Relaxed structures: amorphous Si76B24 oxynitride with 30% N

A learned potential made each cell by melting and quenching, and DFT then relaxed it at 0 K.

A cell of the glass, with its volume free (B9N19O43Si29), relaxed in r2SCAN+rVV10:
100
Lattice="10.9079 0 0 0 10.9079 0 0 0 10.9079" pbc="T T T"
B 7.904 0.716 0.189
N 8.556 10.319 0.285
N 6.162 8.702 0.508
Si 6.894 7.134 0.552
O 0.711 0.776 0.8
B 0.692 6.303 0.799
O 3.275 8.501 1.039
Si 2.48 3.479 1.128
O 10.904 5.148 1.065
N 7.25 4.173 1.232
O 7.951 1.547 1.263
O 8.259 7.746 1.315
O 4.678 10.777 1.292
Si 4.762 9.132 1.371
Si 7.663 9.286 1.354
O 5.992 6.213 1.612
N 3.816 2.699 1.807
O 2.937 4.977 1.751
O 0.986 7.152 1.767
O 1.204 3.009 2.015
B 6.268 4.944 2.015
Si 8.092 2.933 2.067
Si 2.034 8.33 2.068
O 1.049 9.59 2.114
Si 1.2 0.274 2.305
Si 4.222 1.078 2.31
O 9.63 3.278 2.267
Si 0.057 4.104 2.309
O 2.73 0.538 2.761
Si 3.86 4.239 2.892
O 4.973 8.507 2.877
N 7.311 9.822 2.934
N 5.515 4.346 3.097
N 5.56 1.28 3.376
O 0.272 0.677 3.599
O 7.565 2.99 3.578
O 0.48 4.93 3.608
O 2.552 7.997 3.569
Si 6.263 8.73 3.818
Si 5.993 2.865 3.949
Si 6.728 0.144 4.13
N 3.105 4.442 4.463
O 6.866 7.385 4.484
Si 1.505 5.069 4.836
O 5.859 9.851 4.926
Si 1.943 8.235 5.025
Si 0.632 0.208 5.126
O 0.96 9.498 5.094
N 7.742 0.859 5.168
N 5.137 3.037 5.409
O 2.104 0.862 5.524
B 3.844 3.725 5.522
N 1.23 6.728 5.503
O 9.685 5.742 5.553
O 9.107 3.14 5.751
O 7.181 5.116 5.765
Si 6.616 6.646 5.922
O 0.955 4.085 6.001
Si 8.841 1.538 6.133
Si 8.669 4.612 6.142
O 3.205 8.517 6.067
Si 10.609 6.867 6.218
O 9.844 8.314 6.212
N 10.419 0.736 6.345
B 4.164 7.655 6.263
N 5.026 6.72 6.398
B 2.717 0.434 6.683
N 3.358 3.294 6.835
O 4.055 0.682 6.879
Si 4.69 2.184 6.855
O 7.533 7.388 7.084
Si 1.769 3.569 7.301
Si 8.886 8.075 7.524
O 8.392 1.693 7.733
O 8.82 4.825 7.747
N 1.83 10.817 7.696
Si 0.356 0.859 7.867
O 5.789 2.218 8.035
O 0.918 2.402 8.047
N 10.245 6.807 8.112
O 1.791 4.882 8.266
B 9.788 5.367 8.486
O 1.544 8.546 8.549
O 8.742 9.333 8.498
Si 7.223 2.069 8.754
B 1.846 9.88 8.78
Si 0.466 7.625 9.349
N 10.614 0.292 9.416
O 10.412 4.588 9.411
O 7.518 3.467 9.527
Si 1.111 4.836 9.719
Si 9.517 9.904 9.841
O 7.216 0.985 9.949
N 7.301 6.22 10.109
O 1.892 10.369 10.091
O 10.434 8.593 10.245
N 1.137 6.431 10.33
B 0.804 0.216 10.466
O 1.956 3.699 10.524
Si 7.389 4.672 10.528

A cell of the glass, with its volume free (B9N19O45Si30), relaxed in r2SCAN+rVV10:
103
Lattice="11.0328 0 0 0 11.0328 0 0 0 11.0328" pbc="T T T"
Si 4.891 6.973 0.091
Si 2.379 5.016 0.235
O 6.226 4.111 0.46
Si 7.225 5.418 0.477
O 4.753 8.555 0.481
O 1.226 9.722 0.708
Si 5.809 9.79 0.743
O 6.294 6.659 0.883
N 3.717 5.996 0.969
O 7.356 9.376 0.961
Si 1.679 0.181 1.126
O 9.988 2.775 1.146
O 3.257 0.338 1.227
O 1.145 5.032 1.265
N 8.605 5.167 1.424
O 4.931 2.232 1.939
Si 6.138 3.266 1.866
O 7.586 2.572 1.99
O 9.221 7.962 1.978
O 9.501 10.671 2.009
Si 8.896 3.551 2.065
Si 8.478 9.403 2.146
O 5.518 10.657 2.064
Si 4.393 0.75 2.278
O 0.956 0.532 2.498
Si 9.124 6.433 2.542
Si 3.742 6.188 2.807
Si 0.976 5.249 2.907
Si 10.53 0.232 3.129
O 6.01 4.359 3.058
O 10.616 6.109 3.063
O 0.759 3.758 3.531
N 2.33 5.998 3.527
O 7.811 6.478 3.501
O 9.246 3.853 3.597
O 7.805 9.632 3.602
O 3.868 0.641 3.781
O 10.134 1.587 3.843
N 5.089 6.607 3.856
Si 6.534 5.594 3.993
O 10.614 10.091 4.233
Si 10.535 3.1 4.352
O 4.402 9.117 4.524
O 2.107 9.896 4.569
Si 3.58 10.474 4.833
Si 5.099 7.806 5.13
Si 7.362 9.73 5.14
Si 0.7 9.562 5.245
O 6.487 0.049 5.423
N 7.038 5.105 5.532
O 0.273 8.016 5.515
O 6.609 8.318 5.452
O 9.316 6.214 5.928
N 10.649 3.211 5.984
O 4.029 0.099 6.248
O 8.61 9.756 6.168
B 7.979 5.975 6.28
N 5.449 2.57 6.437
Si 5.484 0.862 6.46
B 9.452 3.105 6.531
Si 6.801 3.69 6.576
Si 10.522 7.122 6.594
O 4.574 7.292 6.604
O 0.875 10.3 6.655
N 8.238 3.048 7.041
B 9.319 9.533 7.287
O 0.632 6.35 7.482
N 7.518 6.468 7.575
B 4.982 3.193 7.737
N 9.64 8.145 7.751
N 5.88 4.321 7.931
B 0.386 10.424 7.918
O 5.972 0.575 7.982
N 9.981 10.633 8.016
Si 4.513 7.848 8.141
O 3.004 8.37 8.319
O 5.532 9.088 8.306
Si 8.772 6.963 8.634
N 4.037 2.784 8.677
Si 6.352 5.721 8.653
B 1.873 8.745 8.931
N 1.226 10.068 9.028
Si 6.176 10.4 8.978
Si 0.647 6.326 9.127
O 7.754 10.109 9.195
N 9.984 5.951 9.392
N 5.066 6.708 9.373
Si 9.212 10.729 9.514
B 3.47 3.034 9.785
B 8.985 5.004 9.764
O 1.851 5.453 9.777
N 1.03 7.855 9.765
N 7.678 5.792 9.875
O 0.346 3.065 10.006
O 8.9 3.692 9.981
O 9.309 1.155 10.178
Si 0.435 9.314 10.392
O 9.893 9.626 10.525
O 5.617 10.719 10.458
Si 9.922 2.584 10.566
B 1.425 2.525 10.654
N 2.674 3.298 10.896
O 1.225 1.232 11.016

A cell of the glass, with its volume free (B10N18O44Si28), relaxed in r2SCAN+rVV10:
100
Lattice="10.8414 0 0 0 10.8414 0 0 0 10.8414" pbc="T T T"
O 10.724 3.652 0.179
Si 10.758 9.979 0.341
O 3.108 2.026 0.41
O 1.094 0.228 0.461
Si 8.191 6.819 0.476
O 3.024 8.842 0.454
Si 7.902 9.968 0.51
O 7.974 8.391 0.79
O 3.31 4.546 0.905
B 8.12 1.47 1.157
Si 3.684 3.07 1.493
O 7.733 0.243 1.694
O 5.321 2.961 1.709
Si 10.339 3.175 1.688
O 9.035 2.231 1.783
O 8.422 6.122 1.867
O 10.498 9.676 1.933
Si 3.205 8.718 2.091
O 0.709 2.301 2.189
O 4.188 7.486 2.478
O 5.348 5.3 2.603
O 10.095 4.383 2.744
O 3.936 10.014 2.818
B 1.741 1.779 2.868
Si 5.95 3.853 2.94
N 2.945 2.646 2.991
N 1.747 8.498 2.973
Si 8.723 5.15 3.095
O 7.532 4.036 3.21
Si 0.664 9.851 3.202
N 1.67 0.443 3.357
Si 5.072 6.601 3.498
O 8.21 9.02 3.805
O 6.481 7.213 3.9
Si 3.081 10.607 4.102
O 5.285 3.255 4.288
O 8.821 6.179 4.367
B 2.084 8.035 4.389
Si 3.763 2.692 4.487
Si 7.926 7.531 4.535
O 0.025 9.836 4.75
O 4.445 6.143 4.927
N 1.869 6.776 4.933
N 3.874 1.026 4.979
Si 7.609 9.783 5.131
O 6.031 10.2 5.095
N 2.534 9.274 5.173
Si 2.967 5.727 5.472
N 3.036 3.926 5.568
O 8.383 0.246 5.701
Si 5.107 0.374 5.973
N 7.834 8.317 6.049
Si 1.099 9.777 6.018
N 6.107 1.621 6.547
O 8.669 2.759 6.481
Si 7.81 1.38 6.691
B 3.34 3.993 6.938
O 1.783 0.096 7.017
O 0.302 8.982 7.193
O 4.39 10.447 7.226
N 3.071 5.425 7.493
B 7.715 8.422 7.458
O 4.026 3.115 7.713
Si 5.564 2.602 7.849
Si 8.48 3.699 7.812
B 6.876 5.226 7.929
N 8.407 5.42 7.854
N 6.749 3.799 8.01
N 5.736 6.12 8.044
O 6.682 9.17 7.976
Si 2.963 10.262 7.955
O 7.951 0.979 8.274
O 0.758 4.12 8.329
B 4.306 5.752 8.346
N 0.307 6.72 8.343
O 8.629 7.969 8.38
Si 1.498 5.531 8.528
Si 9.423 6.573 8.642
Si 0.869 8.343 8.592
N 2.564 8.666 8.703
O 9.433 3.039 8.933
O 5.566 1.712 9.197
B 6.306 9.245 9.296
O 1.13 1.918 9.44
Si 0.097 3.159 9.485
Si 6.977 1.022 9.592
N 3.068 10.757 9.603
Si 5.672 6.658 9.727
N 4.225 5.798 9.794
O 5.526 8.258 9.846
B 2.917 9.35 10.019
O 1.924 5.507 10.097
O 0.307 8.862 10.054
N 6.721 10.294 10.168
O 9.368 6.449 10.28
Si 2.14 1.075 10.397
B 3.162 5.284 10.623
O 6.841 6.171 10.691
O 9.316 10.467 10.662
O 7.63 1.894 10.79

A cell of the glass, with its volume free (B9N19O43Si29), relaxed in r2SCAN+rVV10:
100
Lattice="10.7778 0 0 0 10.7778 0 0 0 10.7778" pbc="T T T"
O 7.031 1.72 0.001
O 0.404 9.659 0.243
Si 1.346 3.559 0.392
O 8.155 5.315 0.546
O 1.538 5.112 0.574
O 10.299 3.413 0.715
Si 7.244 6.651 0.75
O 9.536 0.835 0.995
Si 3.919 1.973 0.95
O 10.441 6.954 1.15
N 2.415 2.728 1.458
O 5.247 2.821 1.463
N 3.979 0.342 1.597
Si 6.718 2.049 1.567
N 5.867 6.459 1.733
Si 9.659 2.213 1.808
N 7.99 7.831 1.873
O 8.131 2.726 2.108
Si 9.612 7.524 2.406
O 6.425 0.841 2.6
Si 6.445 7.881 2.681
O 5.586 9.214 2.778
Si 5.055 10.748 2.876
N 0.091 2.086 2.972
Si 1.644 2.869 2.966
B 5.847 5.905 3.057
O 10.379 8.791 3.125
O 1.489 4.427 3.382
O 5.827 4.575 3.455
O 9.61 6.311 3.459
N 3.062 6.174 3.842
B 2.779 7.415 3.935
O 6.114 6.916 3.986
N 2.335 8.706 4.026
O 2.335 2.256 4.31
B 2.401 5.033 4.289
Si 0.637 9.121 4.322
N 4.344 0.205 4.462
Si 0.133 1.293 4.543
O 9.333 4.354 4.64
B 9.07 5.72 4.561
N 1.193 10.741 4.611
B 5.546 4.19 4.671
O 9.433 0.641 4.827
Si 2.825 10.191 4.855
B 1.711 3.118 5.294
O 6.867 0.798 5.391
N 8.334 6.398 5.534
N 0.391 2.665 5.631
N 2.498 4.314 5.569
O 0.076 8.551 5.721
N 5.24 3.796 5.849
Si 5.448 0.212 5.866
Si 8.349 0.964 6.001
Si 9.71 3.566 5.996
O 4.231 7.235 6.122
O 5.65 9.402 6.141
O 8.568 2.501 6.405
B 7.425 6.319 6.418
O 3.102 9.701 6.422
Si 3.811 4.079 6.691
Si 4.341 8.717 6.809
O 9.724 4.61 7.214
O 8.613 0.056 7.309
O 6.488 6.261 7.325
Si 0.028 8.308 7.329
O 5.055 0.783 7.351
Si 4.873 6.561 7.473
O 0.523 6.754 7.467
O 1.408 1.205 7.729
N 3.478 2.805 7.795
O 4.064 5.253 7.819
O 9.229 8.331 7.796
O 1.28 4.174 7.918
Si 0.119 5.309 8.068
Si 1.863 2.698 8.283
N 0.792 9.549 8.291
B 0.669 0.248 8.388
N 4.658 8.001 8.378
Si 8.405 9.605 8.352
Si 4.722 1.887 8.521
O 6.846 9.332 8.457
O 6.16 2.679 8.774
O 10.625 0.804 9.353
Si 5.884 8.512 9.444
O 8.293 3.372 9.627
B 7.143 2.589 9.712
N 10.327 5.41 9.686
O 1.56 2.706 9.865
Si 1.417 8.982 9.868
O 8.768 9.923 9.901
N 1.595 7.382 9.958
N 4.163 1.356 10.085
O 6.753 7.303 10.122
O 2.782 9.845 10.081
Si 9.189 4.435 10.439
O 5.329 9.523 10.585
Si 10.027 10.671 10.564
Si 4.055 10.515 10.741
Si 0.634 6.374 10.759

A cell of the glass, with its volume free (B9N19O43Si29), relaxed in r2SCAN+rVV10:
100
Lattice="11.0253 0 0 0 11.0253 0 0 0 11.0253" pbc="T T T"
O 1.03 1.175 0.149
N 8.137 2.831 0.083
N 9.079 8.962 0.11
N 2.324 8.086 0.239
B 2.128 6.677 0.427
B 9.848 10.219 0.385
O 5.539 2.756 0.455
N 4.035 9.826 0.735
O 6.448 0.426 0.832
Si 7.845 7.954 0.845
Si 6.899 2 0.972
O 3.307 1.878 1.24
O 6.578 8.893 1.168
Si 5.61 10.151 1.365
Si 8.969 3.273 1.53
O 10.194 10.953 1.494
Si 0.237 1.226 1.582
O 10.446 2.604 1.676
O 2.234 6.141 1.7
Si 2.824 8.944 1.658
O 9.149 4.814 1.994
O 8.428 7.296 2.203
O 1.516 9.652 2.287
N 7.781 2.35 2.422
B 3.045 6.631 2.7
O 3.446 7.943 2.747
Si 2.914 2.105 2.798
N 1.41 1.19 2.885
O 5.304 10.273 2.936
O 2.841 3.688 3.142
Si 8.835 5.999 3.101
O 3.62 5.864 3.633
Si 1.506 10.644 3.587
B 3.783 4.518 3.7
N 4.175 1.56 3.829
Si 8.089 1.955 4.038
O 10.127 6.347 4.067
Si 4.422 10.932 4.095
O 9.115 0.713 4.236
N 7.659 5.446 4.188
O 2.925 10.33 4.304
N 5.006 4.141 4.367
O 0.291 10.364 4.593
O 6.67 1.79 4.763
O 8.901 3.126 4.809
Si 5.211 2.492 4.901
Si 6.147 5.292 4.999
Si 10.145 0.165 5.361
O 5.295 10.618 5.391
Si 8.325 4.474 5.497
Si 10.667 6.197 5.637
O 5.654 6.741 5.56
N 1.189 5.673 5.905
O 7.609 8.082 6.001
O 6.845 4.381 6.211
B 6.274 7.798 6.173
O 10.84 1.309 6.301
O 9.28 10.175 6.254
N 9.501 5.133 6.45
N 4.764 2.291 6.521
B 3.507 2.59 6.528
N 2.208 2.915 6.456
N 10.308 7.645 6.634
Si 8.939 8.671 6.745
Si 5.184 10.285 6.931
Si 1.696 4.578 7.007
N 5.427 8.627 7.067
Si 0.84 2.164 7.239
O 3.749 10.749 7.539
O 6.357 0.025 7.765
N 0.397 3.668 7.85
Si 10.128 4.729 7.979
B 10.767 7.343 7.985
B 6.846 1.184 8.094
O 2.892 5.052 8.085
B 5.258 8.033 8.337
O 8.561 8.902 8.352
N 1.452 1.076 8.456
N 7.472 2.203 8.513
O 10.829 6.103 8.522
O 6.061 6.975 8.607
Si 3.039 0.491 8.731
O 10.99 8.352 8.915
O 9.11 4.29 9.116
O 4.366 8.586 9.261
Si 7.816 3.447 9.545
Si 9.683 9.105 9.506
O 6.618 4.552 9.576
O 4.058 1.222 9.747
Si 3.189 5.086 9.683
O 2.317 10.288 9.71
Si 0.81 0.304 9.846
Si 6.125 6.021 9.922
N 10.352 10.595 10.043
O 3.299 3.58 10.24
O 4.525 5.867 10.269
O 1.955 5.842 10.397
Si 3.345 9.084 10.367
Si 4.064 2.372 10.943
O 7.168 6.764 10.945

A cell of the glass, with its volume free (B9N19O45Si30), relaxed in r2SCAN+rVV10:
103
Lattice="10.8446 0 0 0 10.8446 0 0 0 10.8446" pbc="T T T"
N 9.218 6.15 0.026
O 2.622 8.577 0.029
B 7.761 1.978 0.123
O 2.824 4.201 0.117
Si 7.905 4.981 0.253
Si 2.526 7.003 0.297
O 6.447 1.681 0.441
Si 5.383 6.053 0.966
Si 10.644 6.106 1.049
O 4.045 1.245 1.081
Si 5.939 8.893 1.209
O 7.412 9.577 1.191
Si 3.224 4.642 1.635
O 0.28 4.686 1.784
O 4.841 4.755 1.775
N 2.776 6.316 1.781
O 5.868 7.355 1.759
O 7.746 5.138 1.869
O 4.941 9.776 2.083
O 2.377 10.46 2.145
Si 3.883 0.151 2.237
O 10.375 7.085 2.356
O 2.525 3.808 2.804
B 1.772 9.808 3.179
Si 1.068 4.421 3.27
Si 2.509 6.955 3.335
Si 8.021 5.464 3.435
O 1.998 8.472 3.351
O 4.14 0.75 3.717
O 7.874 7.039 3.817
O 3.991 6.723 3.914
N 1.288 5.984 4.017
Si 10.528 6.602 3.961
O 1.017 10.535 4.035
O 6.483 1.894 4.131
O 6.944 4.501 4.127
N 9.575 5.101 4.076
N 0.491 3.387 4.493
B 9.918 3.75 4.641
Si 5.343 0.926 4.781
Si 7.281 3.122 4.888
O 10.167 7.764 5.027
N 8.944 2.823 5.179
Si 7.613 7.658 5.325
Si 4.529 6.887 5.421
O 6.017 7.453 5.424
N 5.879 10.233 5.402
N 8.218 9.219 5.746
Si 1.072 10.71 5.662
N 2.131 1.238 5.946
Si 1.256 2.743 5.927
B 7.311 10.363 5.915
O 10.231 0.04 6
N 3.724 8.206 6.094
O 4.207 5.479 6.151
Si 10.017 9.03 6.165
N 4.723 1.686 6.253
N 1.082 9.16 6.348
O 6.654 3.372 6.352
N 7.603 0.829 6.509
B 3.457 0.961 6.465
O 8.107 6.602 6.493
Si 4.759 9.494 6.497
Si 9.3 1.665 6.568
O 2.171 3.838 6.702
O 10.834 2.309 6.787
Si 2.258 8.087 6.966
O 3.588 10.545 6.986
Si 6.262 1.953 7.051
O 1.974 6.449 7.096
Si 2.988 5.14 7.169
O 9.95 8.53 7.748
O 5.561 9.131 7.861
Si 7.544 6.267 7.951
O 5.898 6.377 8.046
N 9.012 2.149 8.316
O 8.012 4.769 8.329
O 2.755 8.335 8.542
O 6.438 2.474 8.601
O 9.952 0.068 8.745
N 3.764 4.807 8.716
Si 7.899 3.256 8.871
O 8.041 7.286 9.097
Si 10.331 9.389 9.063
B 9.279 1.125 9.271
Si 5.091 5.76 9.285
Si 5.773 9.77 9.299
O 7.326 10.093 9.412
O 1.022 9.603 9.487
O 4.9 0.264 9.582
B 2.141 8.891 9.607
O 4.211 2.691 9.827
B 3.525 3.842 9.826
B 8.915 7.391 10.143
N 9.432 8.782 10.405
N 6.315 5.496 10.514
O 5.447 8.747 10.512
Si 4.968 1.506 10.625
N 8.092 3.368 10.583
O 4.149 6.507 10.575
N 8.736 0.934 10.663
Si 8.287 10.063 10.732
O 0.983 6.567 10.79
